Relaxed crystal structures

Mn3NiC (P-4m2), relaxed in PBE:
{"group": "P-4m2", "cell": {"a": 3.811, "c": 3.839}, "sites": [["Mn", "1a", 0, 0, 0], ["Mn", "2g", 0, 0.5, 0.4692], ["Ni", "1b", 0.5, 0.5, 0], ["C", "1d", 0, 0, 0.5]]}

Mn3PtC (Pm-3m), relaxed in r2SCAN:
{"group": "Pm-3m", "cell": {"a": 3.994}, "sites": [["Mn", "3c", 0, 0.5, 0.5], ["Pt", "1a", 0, 0, 0], ["C", "1b", 0.5, 0.5, 0.5]]}
